Relaxed point defects in BaPb2Hf2S7 (Cmc21)

Each is one defect in a periodic cell, named by the atoms that it adds and removes. Nearby atoms may have rearranged, and its site needn't be the most stable one. Unless it was free, the lattice is the bulk crystal's, which may come from another functional.

S in place of one Ba atom (Ba3Hf8Pb8S29, charge -3, atomic moments summing to 0.7 μB), loosely relaxed in r2SCAN:
48
Lattice="0 -6.9016 7.0631 0 -6.9016 -7.0631 12.5537 -3.4508 0" pbc="T T T"
S 10.345 -10.039 -5.13
S 2.207 -6.605 -5.14
Pb 7.926 -8.726 -4.246
Hf 10.006 -12.112 -3.674
S 0.012 -8.946 -3.717
Hf 2.582 -8.65 -3.682
S 7.619 -11.473 -3.375
S 5.005 -8.039 -3.446
Ba 0.007 -5.651 -3.149
S 9.698 -14.153 -2.275
S 2.878 -10.704 -2.286
S 9.576 -7.253 -2.236
S 2.974 -3.801 -2.234
S 2.122 -7.299 -1.481
S 10.443 -10.755 -1.446
Pb 7.879 -4.974 -0.806
Pb 7.92 -11.773 -0.558
Pb 4.638 -8.36 -0.609
Hf 10.078 -15.481 -0.213
S 12.545 -15.121 -0.203
Hf 2.467 -12.027 -0.204
Hf 10.026 -8.639 -0.151
Hf 2.532 -5.19 -0.174
S 4.965 -12.611 -0.08
S 7.575 -2.254 -0.091
S 7.477 -9.082 0.015
S 5.068 -5.667 -0.025
S 0 -4.765 -0.043
Ba 12.545 -5.067 0.238
S 9.639 -13.559 1.341
S 2.9 -10.109 1.336
S 9.685 -6.535 1.294
S 2.883 -3.096 1.29
S 10.091 -9.899 2.004
S 2.44 -6.443 1.994
S 12.55 -11.6 2.185
Pb 4.701 -12.198 2.812
Pb 7.751 -8.865 2.899
Pb 4.76 -5.395 2.855
Hf 10.32 -12.132 3.283
Hf 2.24 -8.684 3.285
S 7.593 -11.59 3.497
S 4.857 -8.132 3.504
Ba 12.551 -8.622 3.584
S 12.548 -13.07 4.179
S 10.428 -10.65 5.392
S 2.109 -7.199 5.413
Pb 4.665 -8.435 6.265

S in place of one Hf atom (Ba4Hf7Pb8S29, charge -2), loosely relaxed in r2SCAN:
48
Lattice="0 -6.9016 7.0631 0 -6.9016 -7.0631 12.5537 -3.4508 0" pbc="T T T"
S 10.442 -9.966 -5.044
S 2.125 -6.473 -5.029
Pb 7.832 -8.8 -4.166
Pb 4.553 -5.267 -3.942
Hf 2.609 -8.672 -3.815
Hf 9.971 -11.995 -3.609
S 5.035 -8.069 -3.595
S 7.522 -11.481 -3.48
S 0.033 -8.845 -3.483
Ba 0.032 -5.177 -3.066
S 2.823 -10.733 -2.306
S 2.653 -3.598 -2.314
S 9.683 -14.092 -2.184
S 9.566 -7.192 -2.101
S 10.27 -10.657 -1.476
S 2.453 -7.295 -1.474
S 3.806 -5.772 -1.009
Pb 4.867 -9.14 -0.814
Pb 7.823 -11.959 -0.596
Pb 7.96 -4.921 -0.529
Hf 10.023 -15.449 -0.106
S 12.512 -14.947 -0.116
Hf 2.457 -11.996 -0.101
Hf 10.019 -8.565 -0.036
S 12.382 -8.342 0.004
S 4.915 -12.48 0.058
S 5.395 -6.549 0.124
S 7.544 -2.167 0.065
S 7.522 -9.33 0.272
Ba 0.032 -8.322 0.343
Ba 0.032 -1.832 0.3
S 2.838 -9.895 1.234
S 2.859 -3.05 1.281
S 9.624 -13.405 1.37
S 9.666 -6.525 1.417
S 2.089 -6.543 2.023
S 10.263 -9.99 2.119
Pb 4.397 -5.341 2.623
Pb 7.774 -8.865 3.075
S 12.449 -12.437 3.425
Hf 2.576 -8.545 3.366
Hf 10.011 -12.085 3.455
S 4.961 -7.929 3.664
S 7.484 -11.53 3.761
Ba 12.531 -8.578 3.768
S 10.422 -10.636 5.597
S 2.06 -7.159 5.587
Pb 4.489 -8.333 6.489

S in place of one Hf atom (Ba4Hf7Pb8S29, charge -4), relaxed in r2SCAN:
48
Lattice="0 -6.9016 7.0631 0 -6.9016 -7.0631 12.5537 -3.4508 0" pbc="T T T"
S 7.614 -9.004 -6.945
S 10.417 -10.024 -5.086
S 2.079 -6.606 -5.131
Pb 7.814 -8.891 -4.112
Hf 10.062 -12.057 -3.631
S 7.55 -11.589 -3.557
S 0.009 -9.019 -3.552
Hf 2.597 -8.599 -3.453
Ba 12.482 -8.467 -3.375
Pb 4.516 -5.285 -3.259
S 5.1 -8.153 -3.14
S 2.955 -10.969 -2.356
S 9.699 -14.095 -2.162
S 9.556 -7.127 -2.169
S 2.6 -3.502 -2.156
S 2.231 -6.53 -1.978
S 10.247 -10.596 -1.594
S 2.388 -8.31 -1.001
Pb 7.743 -11.993 -0.681
S 5.208 -5.362 -0.47
Pb 7.894 -4.786 -0.484
Pb 5.069 -8.089 -0.317
S 12.391 -8.314 -0.155
Hf 10.165 -15.398 -0.065
Hf 10.038 -8.495 -0.127
Hf 2.773 -12.158 -0.047
S 0.038 -11.45 -0.042
S 5.077 -12.809 0.173
S 7.583 -9.325 0.166
Ba 0.177 -1.832 0.293
Ba 12.314 -11.738 0.378
S 9.636 -13.359 1.404
S 3.01 -10.124 1.383
S 9.697 -6.532 1.374
S 2.947 -2.946 1.482
S 2.113 -6.622 1.904
S 10.325 -9.909 2.085
Pb 4.316 -5.159 2.471
Pb 7.817 -8.734 2.965
Hf 2.695 -8.584 3.284
S 12.488 -12.322 3.418
Hf 10.025 -11.956 3.494
S 5.036 -7.988 3.519
S 7.574 -11.338 3.768
Ba 0.109 -5.256 3.872
S 2.167 -7.211 5.536
S 10.568 -10.553 5.59
Pb 4.477 -8.664 6.451

S in place of one Hf atom (Ba4Hf7Pb8S29, charge -1, atomic moments summing to 0.7 μB), loosely relaxed in r2SCAN:
48
Lattice="0 -6.9016 7.0631 0 -6.9016 -7.0631 12.5537 -3.4508 0" pbc="T T T"
S 10.438 -9.955 -5.051
S 2.113 -6.477 -5.036
Pb 7.826 -8.794 -4.159
Hf 2.604 -8.673 -3.837
Hf 9.963 -11.98 -3.616
S 5.022 -8.06 -3.572
S 7.515 -11.475 -3.483
S 0.046 -8.821 -3.468
Ba 0.026 -5.166 -3.071
S 2.807 -10.717 -2.292
S 2.701 -3.63 -2.313
S 9.678 -14.081 -2.185
S 9.583 -7.192 -2.113
S 10.273 -10.651 -1.48
S 2.505 -7.239 -1.432
S 3.893 -5.801 -0.993
Pb 4.86 -9.223 -0.789
Pb 7.86 -11.933 -0.606
Pb 7.992 -4.909 -0.543
Hf 10.004 -15.45 -0.111
S 12.506 -14.948 -0.132
Hf 2.406 -12.019 -0.093
S 4.911 -12.48 0.024
Hf 10.018 -8.559 -0.043
S 12.389 -8.354 0.007
S 7.536 -2.184 0.057
S 5.343 -6.56 0.218
S 7.516 -9.291 0.267
Ba 0.015 -8.321 0.342
Ba 0.019 -1.839 0.297
S 2.855 -9.925 1.257
S 2.864 -3.077 1.29
S 9.628 -13.405 1.359
S 9.674 -6.51 1.407
S 2.106 -6.546 2.026
S 10.25 -9.988 2.111
Pb 4.351 -5.304 2.764
Pb 4.603 -12.17 2.941
Pb 7.778 -8.86 3.083
S 12.454 -12.432 3.422
Hf 9.999 -12.083 3.443
Hf 2.543 -8.548 3.392
S 7.479 -11.538 3.748
Ba 12.512 -8.57 3.736
S 4.947 -7.929 3.678
S 10.408 -10.648 5.596
S 2.051 -7.165 5.578
Pb 4.515 -8.352 6.464

S in place of one Hf atom (Ba4Hf7Pb8S29, charge -3, atomic moments summing to 0.7 μB), loosely relaxed in r2SCAN:
48
Lattice="0 -6.9016 7.0631 0 -6.9016 -7.0631 12.5537 -3.4508 0" pbc="T T T"
S 7.545 -9.008 -6.879
S 1.991 -6.621 -5.209
S 10.392 -10.055 -5.075
Pb 7.829 -8.944 -4.073
Hf 10.073 -12.089 -3.63
S 7.546 -11.656 -3.577
S 0.024 -9.027 -3.627
Hf 2.592 -8.615 -3.621
Ba 12.464 -8.408 -3.488
S 5.088 -8.201 -3.26
Pb 4.785 -5.341 -3.073
S 2.909 -10.835 -2.314
S 9.674 -14.134 -2.16
S 2.286 -6.427 -2.203
S 9.543 -7.13 -2.13
S 2.877 -3.455 -2.139
S 10.276 -10.684 -1.569
S 2.327 -8.064 -1.061
Pb 7.778 -11.999 -0.693
Pb 5.034 -8.576 -0.488
S 12.46 -8.382 -0.269
S 5.293 -5.826 -0.335
Pb 7.947 -4.851 -0.339
Hf 10.121 -8.548 -0.142
Hf 10.076 -15.424 -0.036
S 12.504 -14.916 -0.026
Hf 2.664 -12.037 -0.02
S 7.655 -9.329 0.127
S 5.003 -12.531 0.24
Ba 0.184 -1.897 0.192
Ba 12.345 -11.805 0.488
S 2.676 -9.989 1.367
S 9.771 -6.595 1.375
S 3.046 -2.926 1.369
S 9.632 -13.392 1.47
S 2.062 -6.544 1.944
S 10.332 -9.938 2.093
Pb 4.328 -5.203 2.448
Pb 7.843 -8.667 2.933
Hf 2.623 -8.516 3.348
S 4.994 -7.892 3.41
S 12.484 -12.283 3.586
Hf 9.994 -11.958 3.555
S 7.595 -11.259 3.882
Ba 0.033 -5.232 3.928
S 2.173 -7.105 5.538
S 10.518 -10.578 5.65
Pb 4.551 -8.389 6.459

S in place of one Pb atom (Ba4Hf8Pb7S29, charge +2), loosely relaxed in r2SCAN:
48
Lattice="0 -6.9016 7.0631 0 -6.9016 -7.0631 12.5537 -3.4508 0" pbc="T T T"
S 10.366 -10.034 -5.109
S 2.23 -6.587 -5.088
Pb 7.868 -8.824 -4.161
Pb 4.632 -5.46 -3.977
Hf 9.968 -12.077 -3.695
Hf 2.528 -8.665 -3.655
S 12.55 -12.344 -3.602
S 7.551 -11.514 -3.418
S 4.997 -8.131 -3.437
Ba 12.546 -8.744 -3.204
S 9.717 -14.135 -2.224
S 2.851 -10.725 -2.18
S 9.738 -7.268 -2.194
S 2.911 -3.884 -2.233
S 10.378 -10.703 -1.516
S 2.199 -7.25 -1.515
Pb 4.782 -8.351 -0.668
Pb 8.038 -11.884 -0.589
Pb 7.828 -4.875 -0.541
S 4.964 -12.859 -0.289
Hf 9.854 -15.561 -0.178
S 0.025 -11.814 -0.241
Hf 2.388 -11.97 -0.07
Hf 9.973 -8.623 -0.135
Hf 2.554 -5.199 -0.107
S 5.022 -5.692 0.047
S 0.01 -4.868 -0.012
S 7.463 -2.163 0.028
S 7.551 -9.178 0.104
Ba 0.009 -8.591 0.262
Ba 12.482 -5.18 0.308
S 9.841 -13.505 1.333
S 3.077 -10.071 1.353
S 9.689 -6.602 1.352
S 2.852 -3.187 1.388
S 10.336 -10.071 2.011
S 2.317 -6.684 2.041
Pb 4.637 -5.099 2.867
Pb 7.997 -8.892 2.97
Hf 9.913 -12.134 3.419
Hf 2.449 -8.795 3.393
S 0.067 -8.966 3.534
S 7.527 -11.618 3.624
Ba 0.006 -5.093 3.572
S 4.994 -7.97 4.044
S 10.366 -10.688 5.499
S 2.36 -7.417 5.685
S 4.418 -7.782 6.025

S in place of one Pb atom (Ba4Hf8Pb7S29, charge +1, atomic moments summing to 0.7 μB), loosely relaxed in r2SCAN:
48
Lattice="0 -6.9016 7.0631 0 -6.9016 -7.0631 12.5537 -3.4508 0" pbc="T T T"
S 10.381 -10.046 -5.104
S 2.224 -6.642 -5.141
Pb 7.86 -8.836 -4.124
Pb 4.552 -5.371 -4.011
Hf 10.01 -12.107 -3.695
Hf 2.552 -8.691 -3.658
S 0 -8.953 -3.622
S 7.563 -11.539 -3.466
S 4.994 -8.116 -3.439
Ba 0.031 -5.326 -3.241
S 9.685 -14.159 -2.227
S 2.85 -10.697 -2.175
S 9.734 -7.269 -2.187
S 2.884 -3.864 -2.212
S 2.201 -7.237 -1.553
S 10.376 -10.708 -1.531
Pb 7.967 -11.861 -0.628
Pb 4.714 -8.42 -0.631
Pb 7.857 -4.962 -0.553
S 4.99 -12.786 -0.378
Hf 9.947 -15.539 -0.152
S 12.516 -15.053 -0.082
Hf 2.322 -12.049 -0.098
Hf 9.998 -8.638 -0.14
Hf 2.585 -5.203 -0.089
S 0.017 -4.909 -0.033
S 7.557 -9.173 0.085
S 5.032 -5.74 0.063
S 7.543 -2.284 0.09
Ba 0.03 -8.507 0.304
Ba 12.549 -5.229 0.266
S 9.676 -13.476 1.331
S 9.702 -6.607 1.338
S 3.041 -10.113 1.394
S 2.887 -3.195 1.367
S 10.339 -10.054 2.027
S 2.303 -6.71 2.004
Pb 4.628 -5.108 2.908
Pb 7.955 -8.871 2.953
S 12.532 -12.559 3.412
Hf 9.919 -12.127 3.414
Hf 2.361 -8.683 3.565
S 7.516 -11.566 3.668
Ba 0.027 -5.186 3.716
S 4.977 -7.92 4.031
S 10.425 -10.679 5.509
S 1.949 -7.153 5.465
S 5.062 -7.806 6.074

Ba in place of one S atom (Ba5Hf8Pb8S27, charge +2), relaxed in r2SCAN:
48
Lattice="0 -6.9016 7.0631 0 -6.9016 -7.0631 12.5537 -3.4508 0" pbc="T T T"
S 7.45 -9.261 -6.654
S 2.155 -6.546 -5.039
S 10.314 -10.035 -4.947
Pb 7.73 -8.937 -3.799
Hf 2.482 -8.588 -3.551
S 12.493 -12.419 -3.54
Hf 9.942 -12.054 -3.484
S 4.952 -8.059 -3.373
Ba 12.515 -8.509 -3.322
S 7.462 -11.63 -3.13
Pb 5.238 -3.831 -2.302
S 9.655 -7.108 -2.17
S 2.887 -10.609 -2.058
S 2.559 -3.552 -2.103
S 9.552 -14.102 -2.021
S 2.095 -7.064 -1.529
S 10.384 -10.571 -1.443
Ba 5.801 -14.12 -1.174
Pb 4.524 -8.316 -0.498
Pb 8.033 -5.11 -0.445
S 12.442 -15.225 -0.104
Pb 8.194 -11.548 -0.101
Hf 10.047 -8.434 -0.113
S 12.493 -8.046 -0.104
Hf 2.413 -5.012 -0.083
Hf 9.788 -15.534 0.041
Hf 2.223 -11.95 0.016
S 7.542 -8.889 0.019
S 4.906 -5.574 -0.041
Ba 0.052 -8.554 0.28
Ba 0.088 -1.49 0.253
S 9.923 -13.467 1.408
S 2.778 -10.025 1.412
S 9.641 -6.448 1.418
S 2.881 -3.027 1.405
S 10.394 -9.926 1.954
S 2.105 -6.448 1.994
Pb 4.91 -12.549 2.331
Pb 4.515 -5.017 2.742
Pb 7.894 -8.757 2.783
S 7.633 -11.578 3.094
S 4.971 -8.061 3.08
Hf 10.042 -11.985 3.426
S 0.016 -8.738 3.533
Hf 2.554 -8.432 3.486
Ba 12.507 -8.603 3.819
S 10.22 -10.617 5.582
S 2.611 -7.049 5.61

Ba in place of one S atom (Ba5Hf8Pb8S27, charge +4), relaxed in r2SCAN:
48
Lattice="0 -6.9016 7.0631 0 -6.9016 -7.0631 12.5537 -3.4508 0" pbc="T T T"
S 7.444 -9.152 -6.845
S 2.406 -6.623 -5.099
S 10.281 -10.014 -5.034
Pb 7.766 -8.789 -3.922
Pb 4.632 -5.461 -3.689
S 12.511 -12.372 -3.612
Hf 9.914 -12.017 -3.583
Hf 2.455 -8.648 -3.503
Ba 12.531 -8.579 -3.426
S 7.501 -11.456 -3.251
S 4.922 -8.159 -3.198
S 9.651 -7.161 -2.218
S 2.748 -3.796 -2.222
S 9.572 -14.036 -2.062
S 2.835 -10.753 -2.142
Ba 6.289 -13.746 -1.588
S 10.472 -10.543 -1.513
S 2.039 -7.183 -1.524
Pb 7.93 -5.038 -0.621
Pb 4.467 -2.619 -0.46
Pb 4.624 -8.345 -0.33
S 12.465 -15.315 -0.151
Hf 9.809 -15.548 -0.056
Hf 2.237 -12.023 -0.062
Pb 8.426 -11.475 -0.116
Hf 10.015 -8.39 -0.138
S 12.48 -8.044 -0.149
S 4.874 -5.462 -0.124
Hf 2.273 -5.241 -0.091
S 7.518 -8.877 0.023
Ba 0.024 -1.49 0.231
Ba 0 -8.682 0.282
S 9.884 -13.529 1.428
S 2.811 -10.123 1.383
S 9.68 -6.48 1.396
S 2.721 -3.185 1.431
S 10.294 -10.063 1.845
S 2.082 -6.559 1.986
Pb 4.533 -5.208 2.675
Pb 7.832 -8.889 2.785
S 4.976 -8.096 3.025
Hf 10.011 -12.044 3.426
S 7.542 -11.59 3.454
Hf 2.559 -8.574 3.453
S 0.044 -8.789 3.577
Ba 12.395 -8.586 3.702
S 10.255 -10.616 5.517
S 2.77 -7.212 5.637

Ba in place of one S atom (Ba5Hf8Pb8S27, charge -4), loosely relaxed in r2SCAN:
48
Lattice="0 -6.9016 7.0631 0 -6.9016 -7.0631 12.5537 -3.4508 0" pbc="T T T"
Pb 5.63 -9.876 -5.478
S 10.318 -10.137 -4.992
S 2.206 -6.819 -4.961
Pb 6.569 -7.01 -4.616
S 12.525 -12.526 -3.486
Hf 9.978 -12.088 -3.478
Hf 2.495 -8.728 -3.368
S 7.604 -11.692 -3.245
Ba 0.078 -5.357 -3.19
S 4.891 -8.575 -2.946
S 9.639 -7.325 -2.08
S 9.843 -14.171 -2.023
S 2.85 -3.908 -1.995
S 2.52 -10.776 -1.913
S 10.587 -10.578 -1.509
S 2.06 -7.272 -1.377
Pb 8.018 -11.773 -0.468
Pb 8.006 -5.262 -0.546
Hf 9.934 -15.655 0.042
Hf 10.124 -8.608 -0.002
S 12.426 -15.305 0.103
Hf 2.294 -12.256 0.086
Pb 4.746 -8.762 0.131
Hf 2.629 -5.328 0.069
S 0.04 -4.799 0.051
S 7.671 -9.035 0.311
S 5.015 -5.821 0.316
Ba 12.476 -12.154 0.386
Ba 0.087 -1.735 0.462
Pb 5.19 -11.982 0.692
S 9.639 -13.574 1.464
S 2.457 -10.183 1.467
S 9.836 -6.621 1.502
S 2.794 -3.341 1.644
S 10.418 -10.166 2.079
S 2.035 -6.792 2.105
S 4.972 -8.575 3.022
Pb 7.885 -8.887 3.196
Hf 2.575 -8.921 3.541
S 12.538 -12.621 3.597
Hf 10.077 -12.209 3.554
Ba 4.61 -5.521 3.614
S 7.671 -11.57 3.807
Ba 12.511 -8.747 3.923
S 2.267 -7.282 5.554
S 10.524 -10.816 5.659
Pb 5.11 -7.823 6.427
S 7.641 -9.346 6.615

Ba in place of one S atom (Ba5Hf8Pb8S27, charge +3, atomic moments summing to 0.4 μB), relaxed in r2SCAN:
48
Lattice="0 -6.9016 7.0631 0 -6.9016 -7.0631 12.5537 -3.4508 0" pbc="T T T"
S 2.186 -6.56 -5.079
S 10.24 -10.018 -4.997
Pb 7.724 -8.866 -3.897
S 12.493 -12.379 -3.592
Hf 2.449 -8.608 -3.565
Hf 9.923 -12.015 -3.522
Ba 12.512 -8.549 -3.354
S 4.93 -8.052 -3.353
S 7.478 -11.535 -3.14
S 9.64 -7.142 -2.173
S 2.653 -3.7 -2.199
S 2.857 -10.639 -2.092
S 9.534 -14.061 -2.048
Pb 5.357 -3.647 -1.988
S 10.451 -10.572 -1.464
S 2.086 -7.118 -1.522
Ba 5.857 -13.787 -1.26
Pb 4.515 -8.351 -0.5
Pb 8.113 -5.221 -0.442
S 12.39 -15.224 -0.137
Pb 8.298 -11.48 -0.138
Hf 10.078 -8.447 -0.117
S 12.523 -8.06 -0.105
Hf 2.421 -5.069 -0.096
Hf 9.709 -15.52 -0.026
Hf 2.156 -11.94 -0.012
S 7.562 -8.849 0.023
S 4.926 -5.621 -0.01
Ba 0.087 -1.498 0.214
Ba 0.044 -8.574 0.328
S 7.342 -2.282 0.254
S 9.859 -13.488 1.435
S 2.757 -10.031 1.381
S 9.724 -6.495 1.439
S 2.909 -3.054 1.377
S 10.361 -10.002 1.92
S 2.128 -6.488 2.005
Pb 4.846 -12.534 2.515
Pb 4.468 -4.996 2.718
Pb 7.888 -8.762 2.795
S 4.996 -8.164 3.189
S 7.582 -11.558 3.325
Hf 10.034 -12.009 3.442
Hf 2.557 -8.472 3.525
S 0.018 -8.775 3.595
Ba 12.476 -8.588 3.758
S 10.229 -10.624 5.586
S 2.639 -7.078 5.626

Ba in place of one S atom (Ba5Hf8Pb8S27, charge -3, atomic moments summing to 0.5 μB), loosely relaxed in r2SCAN:
48
Lattice="0 -6.9016 7.0631 0 -6.9016 -7.0631 12.5537 -3.4508 0" pbc="T T T"
Pb 5.615 -9.964 -5.485
S 10.297 -10.122 -4.998
S 2.224 -6.816 -4.962
Pb 6.793 -7.032 -4.599
S 12.531 -12.489 -3.481
Hf 9.973 -12.076 -3.497
Hf 2.516 -8.699 -3.365
S 7.577 -11.702 -3.319
Ba 0.083 -5.375 -3.188
S 4.927 -8.554 -2.975
S 9.632 -7.324 -2.089
S 9.822 -14.169 -2.036
S 2.827 -3.896 -1.966
S 2.513 -10.738 -1.879
S 10.579 -10.582 -1.506
S 2.111 -7.264 -1.36
Pb 8.025 -11.77 -0.541
Pb 8.025 -5.283 -0.538
Hf 9.929 -15.643 0.032
Hf 10.12 -8.612 -0.009
S 12.424 -15.324 0.112
Hf 2.29 -12.238 0.09
Pb 4.757 -8.714 0.136
Hf 2.607 -5.318 0.086
S 0.035 -4.803 0.061
S 7.66 -9.04 0.301
Ba 12.508 -12.16 0.364
S 5.022 -5.787 0.356
Ba 0.076 -1.723 0.458
Pb 5.22 -12.053 0.632
S 9.647 -13.541 1.431
S 2.507 -10.195 1.49
S 9.841 -6.628 1.498
S 2.787 -3.353 1.682
S 10.402 -10.165 2.086
S 2.029 -6.804 2.108
S 4.977 -8.546 3.123
Pb 7.9 -8.904 3.166
Hf 10.096 -12.21 3.55
S 12.53 -12.635 3.581
Hf 2.569 -8.925 3.555
Ba 4.557 -5.522 3.654
S 7.613 -11.627 3.793
Ba 12.508 -8.71 3.894
S 2.242 -7.268 5.55
S 10.479 -10.803 5.642
Pb 4.998 -7.885 6.448
S 7.604 -9.318 6.664

Ba in place of one Hf atom (Ba5Hf7Pb8S28, charge -2), loosely relaxed in r2SCAN:
48
Lattice="0 -6.9016 7.0631 0 -6.9016 -7.0631 12.5537 -3.4508 0" pbc="T T T"
S 2.194 -6.396 -5.152
S 10.354 -10.012 -5.126
Pb 7.828 -8.792 -4.162
S 12.476 -12.391 -3.757
Hf 10.037 -12.079 -3.673
Hf 2.616 -8.537 -3.683
S 5.03 -7.87 -3.585
S 7.543 -11.482 -3.449
Ba 12.536 -8.776 -3.168
S 2.773 -3.933 -2.67
S 2.796 -10.683 -2.357
S 9.634 -14.14 -2.255
S 9.555 -7.209 -2.123
S 2.021 -7.394 -1.636
S 10.356 -10.713 -1.536
Pb 4.841 -8.726 -0.678
Pb 7.884 -11.991 -0.646
Pb 7.926 -5.037 -0.45
S 4.942 -12.37 -0.264
Hf 9.985 -15.477 -0.16
S 12.496 -14.957 -0.188
Hf 2.408 -11.892 -0.174
Ba 3.319 -5.207 -0.154
Hf 10.046 -8.622 -0.103
S 12.435 -8.32 -0.038
S 7.547 -9.405 0.098
S 7.518 -2.175 0.079
Ba 12.489 -5.219 0.215
Ba 0.005 -8.398 0.42
S 5.83 -6.489 0.717
S 2.902 -9.853 1.175
S 9.602 -6.597 1.348
S 2.705 -2.808 1.289
S 9.687 -13.452 1.368
S 10.31 -10.038 2.042
S 2.155 -6.657 2.145
Pb 4.666 -12.038 2.684
Pb 7.758 -8.831 2.882
Pb 4.782 -5.649 3.226
Hf 9.949 -12.078 3.449
S 12.474 -12.536 3.532
Hf 2.453 -8.615 3.529
S 7.517 -11.51 3.685
Ba 12.541 -8.576 3.713
S 4.976 -8.272 3.893
S 10.44 -10.576 5.489
S 2.107 -7.201 5.576
Pb 4.63 -8.191 6.709

Hf in place of one S atom (Ba4Hf9Pb8S27, charge +2), loosely relaxed in r2SCAN:
48
Lattice="0 -6.9016 7.0631 0 -6.9016 -7.0631 12.5537 -3.4508 0" pbc="T T T"
S 10.453 -10.018 -5.108
S 2.387 -6.602 -5.056
Pb 7.987 -8.735 -4.177
Hf 10.057 -12.052 -3.639
Hf 2.574 -8.52 -3.575
S 0.056 -8.88 -3.489
S 7.685 -11.422 -3.317
S 5.048 -8.163 -3.297
Pb 4.718 -5.373 -3.327
Ba 0.003 -5.29 -3.181
S 9.744 -14.087 -2.201
S 9.65 -7.288 -2.141
S 2.566 -3.728 -1.968
S 3.296 -10.771 -1.916
S 10.314 -10.715 -1.412
S 2.207 -7.263 -1.424
Pb 8.057 -4.966 -0.595
Pb 7.987 -11.847 -0.506
Pb 4.71 -8.435 -0.449
S 4.976 -5.404 -0.4
Pb 4.777 -2.354 -0.278
Hf 9.969 -15.511 -0.178
S 12.532 -15.037 -0.218
Hf 2.271 -12.028 -0.036
Hf 9.896 -8.64 -0.035
S 12.485 -8.394 0.047
Hf 2.425 -5.193 -0.016
S 7.471 -9.159 0.239
Ba 0.026 -1.748 0.299
Ba 12.538 -11.969 0.354
S 9.701 -13.483 1.341
S 3.007 -10.133 1.441
S 9.778 -6.586 1.412
S 2.635 -3.263 1.601
S 10.265 -10.092 2.043
S 2.259 -6.647 2.111
Pb 5.36 -4.172 2.245
Pb 7.826 -8.865 3.126
S 12.503 -12.521 3.438
Hf 10.037 -12.141 3.434
Hf 2.483 -8.781 3.502
Ba 12.416 -8.575 3.622
S 7.547 -11.605 3.686
S 4.983 -8.165 3.832
Hf 3.747 -6.075 3.955
S 10.477 -10.682 5.529
S 2.185 -7.174 5.585
S 7.616 -9.086 6.884

Hf in place of one S atom (Ba4Hf9Pb8S27, charge +4), loosely relaxed in r2SCAN:
48
Lattice="0 -6.9016 7.0631 0 -6.9016 -7.0631 12.5537 -3.4508 0" pbc="T T T"
S 10.271 -10.125 -5.086
S 2.408 -6.543 -5.015
Pb 7.991 -8.754 -4.203
Hf 10.275 -12.17 -3.579
S 0.086 -8.922 -3.569
Hf 2.655 -8.612 -3.6
Ba 12.472 -8.66 -3.315
S 5.071 -8.235 -3.309
Pb 4.714 -5.401 -3.327
S 6.583 -12.304 -2.532
S 9.872 -14.099 -2.163
S 2.975 -10.87 -2.152
S 9.77 -7.167 -2.092
S 2.559 -3.748 -2.088
S 9.955 -10.669 -1.571
S 2.199 -7.258 -1.483
Pb 4.718 -2.273 -0.676
Pb 4.778 -8.303 -0.46
Pb 8.029 -4.858 -0.517
S 4.99 -5.418 -0.419
S 7.558 -15.778 -0.065
Hf 9.94 -15.521 -0.114
S 12.528 -15.194 -0.116
Pb 7.891 -11.815 -0.081
Hf 2.269 -12.013 0.024
Hf 9.868 -8.563 -0.047
S 12.508 -8.485 0.034
Hf 2.436 -5.216 -0.019
Ba 12.384 -11.973 0.15
Ba 0.027 -1.792 0.146
S 7.462 -9.02 0.279
S 2.889 -10.003 1.28
S 9.69 -6.544 1.43
S 2.727 -3.113 1.39
S 9.858 -13.533 1.454
S 10.257 -10.068 1.983
S 2.632 -6.516 2.182
Pb 5.661 -4.03 2.37
Pb 7.889 -8.739 3.123
Hf 2.445 -8.802 3.334
S 0.024 -8.808 3.428
Hf 9.937 -12.051 3.459
S 4.962 -8.438 3.638
Ba 0.019 -5.256 3.641
S 7.535 -11.539 3.659
Hf 4.282 -6.067 4.095
S 10.428 -10.624 5.524
S 2.656 -7.198 5.702

Hf in place of one S atom (Ba4Hf9Pb8S27, charge +6), relaxed in r2SCAN:
48
Lattice="0 -6.9016 7.0631 0 -6.9016 -7.0631 12.5537 -3.4508 0" pbc="T T T"
S 10.377 -10.066 -5.169
S 2.486 -6.743 -5.224
Pb 7.823 -8.894 -4.075
S 12.532 -12.426 -3.713
Hf 9.974 -12.008 -3.74
Hf 2.447 -8.784 -3.662
S 7.503 -11.682 -3.529
S 5.005 -8.41 -3.454
Ba 0.012 -5.247 -3.483
Pb 4.481 -5.739 -3.342
S 9.506 -7.127 -2.178
S 2.643 -3.714 -2.195
S 9.97 -13.95 -2.066
S 2.989 -10.773 -2.144
S 2.127 -7.155 -1.75
S 10.108 -10.594 -1.583
Pb 7.939 -12.043 -0.696
Pb 4.594 -8.325 -0.731
Pb 7.891 -4.955 -0.592
Pb 4.621 -2.276 -0.586
S 4.927 -5.42 -0.311
Hf 9.98 -8.556 -0.162
S 12.426 -8.291 -0.194
Hf 2.363 -5.226 -0.167
Hf 9.895 -15.545 -0.094
Hf 2.353 -12.136 -0.11
Ba 12.417 -11.981 0.041
S 0.058 -11.71 -0.011
Ba 12.552 -5.113 0.091
S 7.518 -2.167 0.062
S 7.262 -9.227 0.298
S 9.713 -13.445 1.308
S 9.548 -6.579 1.331
S 3.546 -10.382 1.429
S 2.759 -3.286 1.357
S 2.27 -6.813 1.755
S 10.311 -9.984 1.946
Hf 5.879 -9.949 2.144
Pb 4.674 -5.225 2.786
S 12.552 -12.407 3.311
Hf 10.046 -12.098 3.337
S 7.334 -11.481 3.324
Pb 8.447 -8.44 3.272
Hf 2.501 -8.628 3.421
S 5.107 -8.159 3.555
Ba 0.121 -5.269 3.682
S 10.286 -10.554 5.381
S 2.417 -7.208 5.447
